Relaxed point defects in Nb2Si (Fddd)

Each is one defect in a periodic cell, named by the atoms that it adds and removes. Nearby atoms may have rearranged, and its site needn't be the most stable one. Unless it was free, the lattice is the bulk crystal's, which may come from another functional.

One Nb vacancy (Nb31Si16), relaxed in r2SCAN:
47
Lattice="0 4.3842 -8.8178 -5.0611 -8.7684 0 -20.2444 -17.5368 0" pbc="T T T"
Si -19.599 -16.451 -8.789
Si -9.451 -7.716 -8.768
Si -6.96 -3.278 -8.797
Si -5.641 -1.109 -8.761
Nb -14.555 -12.047 -8.042
Nb -12.01 -7.672 -8.039
Nb -4.403 -3.312 -8.032
Nb -1.877 1.098 -8.027
Nb -22.257 -19.305 -6.683
Nb -19.61 -17.997 -6.615
Nb -19.614 -14.957 -6.611
Nb -17.033 -13.507 -6.631
Nb -9.487 -6.249 -6.62
Nb -7.007 -4.74 -6.599
Nb -11.902 -10.545 -6.542
Nb -17.106 -16.445 -5.202
Nb -14.544 -12.051 -5.189
Nb -6.969 -7.67 -5.19
Nb -4.455 -3.31 -5.193
Si -9.525 -7.716 -4.477
Si -3.216 -1.105 -4.471
Si -22.145 -20.81 -4.439
Si -19.63 -16.454 -4.429
Si -15.812 -14.249 -4.413
Si -12.024 -12.071 -4.382
Si -13.289 -9.867 -4.391
Si -5.708 -5.49 -4.399
Nb -20.898 -18.633 -3.615
Nb -18.347 -14.253 -3.643
Nb -10.78 -9.88 -3.559
Nb -8.237 -5.504 -3.611
Nb -8.21 -8.381 -2.257
Nb -18.353 -17.157 -2.208
Nb -15.788 -15.725 -2.209
Nb -15.827 -12.757 -2.196
Nb -13.303 -11.357 -2.199
Nb -5.701 -6.962 -2.197
Nb -5.689 -4.016 -2.165
Nb -3.167 -2.565 -2.216
Nb -23.379 -23.035 -0.861
Nb -20.871 -18.639 -0.771
Nb -13.271 -14.243 -0.785
Nb -10.744 -9.884 -0.802
Si -18.333 -18.645 -0.001
Si -17.075 -16.449 -0.021
Si -15.815 -14.246 -0.017
Si -8.226 -9.859 -0.012

One Si vacancy (Nb32Si15), relaxed in r2SCAN:
47
Lattice="0 4.3842 -8.8178 -5.0611 -8.7684 0 -20.2444 -17.5368 0" pbc="T T T"
Si -19.612 -16.44 -8.783
Si -6.959 -3.288 -8.809
Nb -11.924 -7.667 -8.066
Nb -1.994 1.093 -8.06
Nb -14.557 -12.047 -8.04
Nb -4.422 -3.296 -8.038
Nb -9.501 -6.211 -6.66
Nb -22.147 -19.361 -6.61
Nb -19.609 -17.928 -6.604
Nb -19.612 -14.951 -6.597
Nb -17.079 -13.521 -6.617
Nb -12.011 -10.578 -6.608
Nb -9.478 -9.138 -6.65
Nb -6.962 -4.768 -6.603
Nb -17.092 -16.438 -5.216
Nb -14.548 -12.056 -5.196
Nb -6.947 -7.676 -5.215
Nb -4.43 -3.291 -5.188
Si -22.146 -20.828 -4.403
Si -19.613 -16.443 -4.412
Si -15.808 -14.252 -4.415
Si -12.015 -12.054 -4.402
Si -13.286 -9.866 -4.401
Si -9.487 -7.671 -4.436
Si -5.687 -5.474 -4.385
Si -3.174 -1.1 -4.397
Nb -20.883 -18.631 -3.623
Nb -18.332 -14.261 -3.605
Nb -10.766 -9.848 -3.606
Nb -8.219 -5.487 -3.624
Nb -18.351 -17.151 -2.209
Nb -15.803 -15.726 -2.212
Nb -15.807 -12.768 -2.203
Nb -13.291 -11.35 -2.202
Nb -8.224 -8.378 -2.205
Nb -5.702 -6.971 -2.203
Nb -5.688 -3.982 -2.177
Nb -3.165 -2.591 -2.174
Nb -23.441 -22.937 -0.765
Nb -20.868 -18.635 -0.775
Nb -13.297 -14.246 -0.777
Nb -10.72 -9.941 -0.769
Si -18.325 -18.643 -0.002
Si -17.081 -16.438 -0.025
Si -15.838 -14.237 0.001
Si -8.235 -9.877 -0.008
Si -5.681 -5.466 -0.01
